Relaxed surfaces of IrRhIn6 (Cmmm)

Miller indices refer to the conventional cell with roughly a = 9.9 Å, b = 9.9 Å, c = 7.2 Å. A slab's termination, or an adsorbate's site, needn't be the most stable one. Unless it was free, the lattice is the bulk crystal's, which may come from another functional.

A (001) slab with H added as an adsorbate (1 H, 12 In, 2 Ir and 2 Rh atoms), relaxed in RPBE with the first 9 atoms held:
17
Lattice="7.1604 0 0 0.0093 7.1604 0 0 0 21.7164" pbc="T T F"
In 0.048 0.048 5.694
In 3.581 0.003 7.411
In 0.007 3.581 7.411
Rh 6.055 1.103 7.851
Rh 1.111 6.053 7.851
In 1.087 1.086 9.468
In 6.083 6.075 9.468
In 4.674 2.49 9.587
In 2.496 4.671 9.587
In 3.654 0.016 11.446
Ir 2.441 2.438 11.417
In 0.021 3.654 11.446
Ir 4.714 4.708 11.377
H 5.455 5.447 12.607
In 4.805 2.432 13.149
In 2.439 4.802 13.149
In 0.859 0.858 13.193

A (001) slab with H added as an adsorbate (1 H, 12 In, 2 Ir and 2 Rh atoms), relaxed in RPBE with the first 11 atoms held:
17
Lattice="7.1604 0 0 0.0093 7.1604 0 0 0 21.7164" pbc="T T F"
In 0.8 0.799 6.142
In 4.828 2.52 6.088
In 2.526 4.825 6.088
In 3.794 0.038 7.623
In 0.043 3.794 7.623
Ir 2.424 2.421 7.827
Ir 4.673 4.667 7.965
In 4.674 2.49 9.63
In 2.496 4.671 9.63
In 1.087 1.086 9.748
In 6.083 6.075 9.748
Rh 6.062 1.092 11.344
Rh 1.178 5.979 11.5
In 3.583 0.077 11.791
In 7.093 3.571 11.793
H 2.063 5.09 12.519
In 7.139 0.088 13.548

A (001) slab with H added as an adsorbate (1 H, 12 In, 2 Ir and 2 Rh atoms), relaxed in RPBE with the first 9 atoms held:
17
Lattice="7.1604 0 0 0.0093 7.1604 0 0 0 21.7164" pbc="T T F"
In 0.048 0.048 5.694
In 3.581 0.003 7.411
In 0.007 3.581 7.411
Rh 6.055 1.103 7.851
Rh 1.111 6.053 7.851
In 1.087 1.086 9.468
In 6.083 6.075 9.468
In 4.674 2.49 9.587
In 2.496 4.671 9.587
Ir 4.655 4.649 11.255
Ir 2.361 2.358 11.533
In 3.846 0.05 11.557
In 0.055 3.846 11.557
In 0.46 0.46 12.746
In 4.909 2.536 13.137
In 2.542 4.906 13.137
H 2.298 2.295 13.168

A (001) slab with S added as an adsorbate (12 In, 2 Ir, 2 Rh and 1 S atoms), relaxed in RPBE with the first 11 atoms held:
17
Lattice="7.1604 0 0 0.0093 7.1604 0 0 0 21.7164" pbc="T T F"
In 0.8 0.799 6.142
In 4.828 2.52 6.088
In 2.526 4.825 6.088
In 3.794 0.038 7.623
In 0.043 3.794 7.623
Ir 2.424 2.421 7.827
Ir 4.673 4.667 7.965
In 4.674 2.49 9.63
In 2.496 4.671 9.63
In 1.087 1.086 9.748
In 6.083 6.075 9.748
Rh 6.07 1.044 11.396
Rh 1.052 6.069 11.396
In 3.532 0.087 11.785
In 0.092 3.531 11.785
S 6.537 6.528 13.07
In 1.135 1.134 13.776

A (001) slab with S added as an adsorbate (12 In, 2 Ir, 2 Rh and 1 S atoms), relaxed in RPBE with the first 9 atoms held:
17
Lattice="7.1604 0 0 0.0093 7.1604 0 0 0 21.7164" pbc="T T F"
In 0.048 0.048 5.694
In 3.581 0.003 7.411
In 0.007 3.581 7.411
Rh 6.055 1.103 7.851
Rh 1.111 6.053 7.851
In 1.087 1.086 9.468
In 6.083 6.075 9.468
In 4.674 2.49 9.587
In 2.496 4.671 9.587
Ir 4.644 4.638 11.286
Ir 2.414 2.411 11.405
In 3.899 0.065 11.501
In 0.07 3.898 11.501
In 0.669 0.669 12.998
In 5 2.522 13.122
In 2.529 4.996 13.122
S 2.551 2.548 14.019

A (001) slab (12 In, 2 Ir and 2 Rh atoms), relaxed in RPBE with the first 9 atoms held:
16
Lattice="7.1604 0 0 0.0093 7.1604 0 0 0 21.7164" pbc="T T F"
In 0.048 0.048 5.694
In 3.581 0.003 7.411
In 0.007 3.581 7.411
Rh 6.055 1.103 7.851
Rh 1.111 6.053 7.851
In 1.087 1.086 9.468
In 6.083 6.075 9.468
In 4.674 2.49 9.587
In 2.496 4.671 9.587
Ir 4.67 4.664 11.249
Ir 2.423 2.426 11.4
In 3.789 0.04 11.558
In 0.041 3.794 11.575
In 0.849 0.82 13.116
In 4.839 2.503 13.098
In 2.518 4.838 13.093
